Relaxed surfaces of Ti6CN5 (C2/m)

Miller indices refer to the conventional cell with roughly a = 5.2 Å, b = 9.0 Å, c = 5.2 Å, beta = 109.5°. A slab's termination, or an adsorbate's site, needn't be the most stable one. Unless it was free, the lattice is the bulk crystal's, which may come from another functional.

A (131) slab (5 C, 25 N and 30 Ti atoms), relaxed in r2SCAN:
60
Lattice="6.7178 0 0 2.6939 8.0633 0 0 0 23.2466" pbc="T T F"
N 2.692 1.325 7.35
C 5.378 2.685 7.286
N 8.06 4.032 7.348
N 6.71 6.719 7.339
N 4.045 5.385 7.356
N 2.708 8.054 7.352
Ti 4.715 0.687 7.488
Ti 7.381 2.018 7.491
Ti 3.369 3.338 7.487
Ti 6.036 4.677 7.479
Ti 2.018 6.042 7.471
Ti 4.727 7.399 7.501
N 4.702 0.674 9.496
Ti 2.691 1.348 9.523
N 0.673 2.013 9.488
Ti 5.382 2.693 9.493
N 3.367 3.351 9.497
Ti 1.371 4.063 9.508
N 6.048 4.696 9.483
Ti 4.003 5.375 9.512
C 2.022 6.044 9.491
Ti 6.752 6.696 9.504
N 4.714 7.392 9.49
Ti 9.39 8.025 9.508
Ti 4.694 0.686 11.623
C 2.69 1.341 11.623
Ti 0.685 1.996 11.623
N 5.373 2.686 11.623
Ti 3.345 3.327 11.619
N 1.346 4.029 11.622
N 4.036 5.373 11.623
Ti 2.028 6.056 11.586
N 6.727 6.717 11.624
Ti 4.728 7.419 11.628
N 2.7 8.06 11.624
Ti 6.045 4.689 11.661
Ti 2.688 1.334 13.724
Ti 5.401 2.72 13.739
Ti 8.039 4.049 13.743
Ti 4.07 5.37 13.735
Ti 6.702 6.683 13.739
N 4.706 7.394 13.749
N 4.706 0.67 13.759
N 0.677 2.008 13.751
N 3.359 3.354 13.757
C 6.051 4.702 13.756
N 2.025 6.05 13.764
Ti 2.691 8.053 13.754
Ti 3.346 3.347 15.746
Ti 4.716 0.665 15.755
Ti 7.382 1.995 15.759
Ti 6.055 4.703 15.775
Ti 2.037 6.068 15.767
Ti 4.704 7.408 15.76
N 2.687 1.358 15.897
N 5.365 2.691 15.895
N 1.363 4.026 15.908
N 4.028 5.361 15.891
N 6.73 6.714 15.899
C 2.695 8.061 15.96

A (131) slab with N2 beyond the crystal's formula (5 C, 27 N and 30 Ti atoms), relaxed in r2SCAN:
62
Lattice="6.7178 0 0 2.6939 8.0633 0 0 0 27.4432" pbc="T T F"
N 5.693 5.417 8.287
C 6.098 4.636 9.305
N 4.691 0.649 9.44
N 3.396 3.341 9.433
N 0.69 1.996 9.467
Ti 4.038 5.379 9.487
N 2.032 6.028 9.464
Ti 6.704 6.729 9.484
N 4.684 7.48 9.525
Ti 0.014 0.011 9.588
Ti 2.69 1.345 9.623
Ti 5.375 2.611 9.612
Ti 1.41 3.97 9.609
Ti 6.05 4.738 11.534
Ti 4.718 0.642 11.622
N 2.695 1.344 11.604
Ti 0.663 1.978 11.621
N 5.379 2.692 11.594
Ti 3.361 3.379 11.629
N 8.062 4.03 11.588
N 4.036 5.369 11.58
Ti 2.043 6.082 11.603
N 6.727 6.714 11.569
Ti 4.683 7.375 11.617
C 2.694 8.062 11.599
Ti 0.005 0.015 13.684
N 4.704 0.67 13.733
Ti 2.705 1.385 13.713
Ti 5.371 2.707 13.729
C 3.361 3.361 13.722
Ti 1.351 4.015 13.714
N 6.043 4.711 13.691
Ti 4.018 5.337 13.731
N 8.735 6.053 13.71
N 4.708 7.393 13.722
N 0.679 2.011 13.752
Ti 6.717 6.707 13.759
Ti 4.68 0.64 15.84
Ti 3.361 3.343 15.815
N 8.061 4.03 15.849
Ti 6.059 4.744 15.822
N 4.027 5.378 15.839
Ti 8.722 6.081 15.821
C 6.722 6.724 15.844
Ti 4.733 7.41 15.826
N 6.712 0.008 15.874
N 2.686 1.354 15.863
Ti 0.672 1.984 15.909
N 5.378 2.692 15.855
Ti 5.312 2.752 17.834
Ti 8.065 4.111 17.831
Ti 4.032 5.377 17.82
Ti 6.708 6.711 17.855
N 4.732 7.306 17.918
N 4.69 0.694 17.979
Ti 2.684 1.344 17.956
N 3.326 3.381 18.01
N 6.032 4.726 17.976
N 2.031 6.073 18.003
Ti 2.712 8.057 17.959
C 7.342 2.086 18.138
N 1.03 1.305 19.156

A (131) slab with N10Ti12 beyond the crystal's formula (3 C, 25 N and 30 Ti atoms), relaxed in r2SCAN:
58
Lattice="6.7178 0 0 2.6939 8.0633 0 0 0 23.2466" pbc="T T F"
N 6.7 0.04 7.314
N 2.722 1.357 7.32
N 8.027 4.007 7.312
N 4.061 5.334 7.308
N 6.716 6.721 7.342
Ti 4.653 0.547 7.498
Ti 0.785 1.948 7.485
Ti 3.243 3.416 7.483
Ti 6.096 4.825 7.491
Ti 2.055 6.055 7.462
Ti 4.68 7.391 7.499
N 4.703 0.675 9.493
Ti 2.696 1.363 9.515
N 7.385 2.011 9.485
N 3.375 3.355 9.498
Ti 1.357 4.038 9.502
N 6.046 4.698 9.491
Ti 4.017 5.357 9.51
C 2.024 6.048 9.491
Ti 6.746 6.699 9.525
N 4.712 7.39 9.491
Ti 9.398 8.05 9.529
Ti 5.381 2.695 9.582
Ti 4.681 0.674 11.616
C 2.69 1.341 11.623
Ti 0.698 2.008 11.631
N 5.378 2.687 11.615
Ti 3.348 3.336 11.619
N 8.063 4.031 11.617
Ti 6.036 4.71 11.645
N 4.036 5.373 11.623
Ti 2.037 6.036 11.602
N 6.728 6.715 11.63
Ti 4.725 7.41 11.628
N 2.695 8.058 11.632
Ti 2.683 1.32 13.731
Ti 5.393 2.695 13.717
Ti 8.044 4.047 13.722
Ti 4.056 5.389 13.737
Ti 6.716 6.707 13.745
N 4.698 7.39 13.748
Ti 2.692 8.051 13.665
N 4.712 0.671 13.761
N 0.676 2.008 13.754
N 3.361 3.356 13.756
C 6.049 4.698 13.756
N 2.027 6.047 13.756
Ti 0.726 2.135 15.749
Ti 3.393 3.355 15.748
Ti 4.594 0.734 15.762
Ti 6.018 4.691 15.784
Ti 1.977 5.92 15.756
Ti 4.83 7.329 15.763
N 2.657 1.325 15.927
N 5.397 2.642 15.933
N 1.357 4.025 15.904
N 4.012 5.412 15.939
N 6.764 6.738 15.935

A (131) slab with N20Ti24 beyond the crystal's formula (2 C, 30 N and 36 Ti atoms), relaxed in r2SCAN:
68
Lattice="6.7178 0 0 2.6939 8.0633 0 0 0 25.3704" pbc="T T F"
N 6.708 0.029 7.315
N 2.727 1.359 7.333
N 8.036 4.02 7.316
N 4.053 5.352 7.31
N 6.734 6.718 7.351
Ti 4.669 0.531 7.518
Ti 0.794 1.954 7.482
Ti 3.24 3.463 7.506
Ti 6.135 4.833 7.509
Ti 2.054 6.062 7.462
Ti 4.65 7.365 7.512
Ti 6.728 0.059 9.525
N 4.712 0.673 9.508
Ti 2.72 1.364 9.519
N 0.679 2.01 9.494
N 3.361 3.367 9.511
Ti 8.032 3.972 9.517
N 6.052 4.708 9.509
Ti 4.089 5.334 9.513
Ti 6.681 6.734 9.544
N 4.713 7.386 9.508
Ti 5.373 2.697 9.573
Ti 4.687 0.662 11.608
C 2.693 1.344 11.636
Ti 0.697 2.008 11.623
N 5.374 2.689 11.625
Ti 3.35 3.355 11.608
N 8.063 4.041 11.623
Ti 6.051 4.719 11.621
N 4.016 5.378 11.623
N 6.737 6.713 11.635
Ti 4.716 7.395 11.613
N 2.691 8.044 11.615
Ti 2.024 6.037 11.726
Ti 6.717 0.007 13.644
N 4.724 0.665 13.748
Ti 2.69 1.325 13.749
N 0.677 2.002 13.747
N 3.366 3.354 13.745
Ti 8.043 4.035 13.747
C 6.047 4.699 13.735
N 4.697 7.394 13.736
Ti 5.39 2.688 13.762
Ti 4.053 5.381 13.763
N 2.025 6.063 13.756
Ti 6.718 6.712 13.758
Ti 3.368 3.346 15.797
Ti 2.012 5.984 15.845
Ti 4.753 7.373 15.826
Ti 4.652 0.709 15.857
N 2.688 1.335 15.862
Ti 0.708 2.071 15.854
N 5.379 2.676 15.859
N 8.061 4.033 15.877
Ti 6.02 4.68 15.851
N 4.028 5.37 15.862
N 6.721 6.721 15.862
Ti 2.605 1.21 17.861
Ti 5.5 2.58 17.864
Ti 7.946 4.089 17.889
Ti 4.071 5.513 17.853
Ti 6.784 6.742 17.859
Ti 9.38 8.045 17.908
N 6.013 4.684 18.038
N 4.7 7.389 18.019
N 4.687 0.692 18.06
N 0.704 2.023 18.055
N 2.033 6.015 18.055
